Relaxed point defects in TlDyS2 (R-3m)

Each is one defect in a periodic cell, named by the atoms that it adds and removes. Nearby atoms may have rearranged, and its site needn't be the most stable one. Unless it was free, the lattice is the bulk crystal's, which may come from another functional.

P in place of one S atom (Dy12PS23Tl12, charge +1), loosely relaxed in r2SCAN:
48
Lattice="-8.0193 2.315 -7.5036 -2.0048 -8.1024 -7.5036 -10.0241 1.1575 7.5036" pbc="T T T"
S -8.486 -4.899 -12.058
Dy -10.239 -3.137 -11.207
P -9.631 -5.559 -10.187
S -8.028 -2.221 -9.75
S -5.938 -5.841 -9.748
S -12.176 -2.262 -9.692
Tl -16.009 -4.662 -7.745
Tl -8.033 -4.636 -7.734
Tl -4.025 -4.615 -7.501
Tl -6.01 -1.18 -7.497
Tl -10.01 -1.148 -7.464
Tl -12.017 -4.602 -7.364
Tl -14.082 -1.183 -7.399
S -8.038 -6.964 -5.264
S -4.049 -6.878 -5.268
S -10.052 -3.477 -5.265
S -7.981 -0.066 -5.267
S -14.073 -3.477 -5.232
S -5.992 -3.457 -5.244
S -12.011 0.011 -5.241
Dy -10.028 -5.788 -3.784
Dy -6.06 -5.777 -3.799
Dy -8.035 -2.36 -3.797
Dy -12.033 -2.309 -3.771
Dy -14.032 1.152 -3.771
Dy -9.965 1.193 -3.831
Dy -13.987 -5.789 -3.738
Dy -16.065 -2.329 -3.663
Dy -4.007 -2.314 -3.73
Dy -5.834 0.805 -3.703
S -8.056 -4.652 -2.274
S -11.999 -4.613 -2.268
S -14.058 -1.171 -2.288
S -10.01 -1.147 -2.285
S -16.009 2.334 -2.268
S -12.012 2.323 -2.286
S -6.042 -1.311 -2.189
S -1.973 -1.14 -2.224
Tl -10.036 -3.434 -0.242
Tl -12.004 0.015 -0.057
Tl -11.998 -6.928 -0.006
Tl -3.995 0.01 0.042
Tl -7.989 0.001 0.138
S -12.016 -2.189 2.239
S -13.92 1.107 2.241
S -10.003 1.171 2.236
S -8.043 -2.344 2.27
Dy -10.002 -1.114 3.765

P in place of one S atom (Dy12PS23Tl12, charge +3), relaxed in r2SCAN:
48
Lattice="-8.0193 2.315 -7.5036 -2.0048 -8.1024 -7.5036 -10.0241 1.1575 7.5036" pbc="T T T"
S -8.424 -4.863 -12.083
Dy -10.232 -3.074 -11.262
P -9.552 -5.512 -10.328
S -5.962 -5.871 -9.73
S -12.154 -2.229 -9.716
S -8.063 -2.227 -9.723
Tl -16.002 -4.663 -7.719
Tl -8.069 -4.646 -7.522
Tl -10.002 -1.127 -7.502
Tl -14.08 -1.183 -7.443
Tl -12.06 -4.583 -7.283
S -8.035 -6.956 -5.256
S -10.041 -3.477 -5.258
S -6.061 -3.494 -5.291
S -12.025 0.005 -5.264
S -4.004 -6.91 -5.194
S -14.087 -3.466 -5.217
S -7.989 -0.015 -5.196
Dy -10.015 -5.781 -3.757
Dy -6.057 -5.788 -3.769
Dy -8.042 -2.351 -3.767
Dy -12.054 -2.328 -3.754
Dy -4.005 -2.315 -3.788
Dy -5.778 0.778 -3.762
Dy -14.056 1.145 -3.752
Dy -10.083 1.122 -3.838
Dy -13.984 -5.788 -3.748
Dy -16.056 -2.324 -3.615
S -12.014 -4.617 -2.26
S -8.036 -4.642 -2.251
S -2.01 -1.159 -2.26
S -10.029 -1.141 -2.285
S -16.018 2.324 -2.258
S -12.012 2.304 -2.286
S -5.998 -1.309 -2.213
S -14.041 -1.164 -2.245
Tl -10.036 -3.43 -0.216
Tl -11.956 0.041 -0.059
Tl -14.029 -3.491 -0.027
Tl -16.054 0.016 -0.025
Tl -3.974 0.016 0
Tl -7.991 -0.047 0.221
S -12.005 -2.167 2.173
S -13.897 1.102 2.172
S -9.986 1.178 2.246
S -8.04 -2.361 2.289
Dy -9.998 -1.111 3.758
Tl -10.043 1.143 7.399

P in place of one S atom (Dy12PS23Tl12, charge +2, atomic moments summing to 0.5 μB), relaxed in r2SCAN:
48
Lattice="-8.0193 2.315 -7.5036 -2.0048 -8.1024 -7.5036 -10.0241 1.1575 7.5036" pbc="T T T"
S -8.439 -4.872 -12.094
Dy -10.243 -3.076 -11.279
P -9.52 -5.495 -10.298
S -5.975 -5.856 -9.745
S -12.156 -2.241 -9.724
S -8.058 -2.245 -9.743
Tl -16.012 -4.652 -7.719
Tl -8.028 -4.632 -7.475
Tl -10.017 -1.142 -7.504
Tl -14.091 -1.19 -7.447
Tl -12.057 -4.589 -7.29
S -8.036 -6.964 -5.254
S -10.05 -3.475 -5.254
S -6.034 -3.483 -5.287
S -4.014 -6.91 -5.209
S -14.075 -3.47 -5.213
S -12.033 -0.001 -5.246
S -7.993 -0.022 -5.209
Dy -10.015 -5.781 -3.763
Dy -6.054 -5.787 -3.779
Dy -8.039 -2.351 -3.779
Dy -4.004 -2.311 -3.771
Dy -5.783 0.77 -3.774
Dy -10.088 1.122 -3.85
Dy -13.995 -5.789 -3.739
Dy -12.043 -2.317 -3.749
Dy -14.043 1.148 -3.749
Dy -16.047 -2.319 -3.627
S -12.009 -4.622 -2.262
S -8.041 -4.643 -2.263
S -14.055 -1.169 -2.254
S -10.012 -1.151 -2.279
S -16.021 2.33 -2.262
S -12.017 2.323 -2.279
S -6.014 -1.304 -2.22
S -1.991 -1.149 -2.243
Tl -10.031 -3.441 -0.216
Tl -11.967 0.036 -0.071
Tl -14.035 -3.484 -0.021
Tl -16.052 0.007 -0.017
Tl -3.994 0.004 -0.001
Tl -7.997 -0.041 0.213
S -12.008 -2.157 2.182
S -13.888 1.098 2.183
S -8.038 -2.349 2.29
S -9.988 1.179 2.254
Dy -10.005 -1.121 3.764
Tl -10.034 1.148 7.411
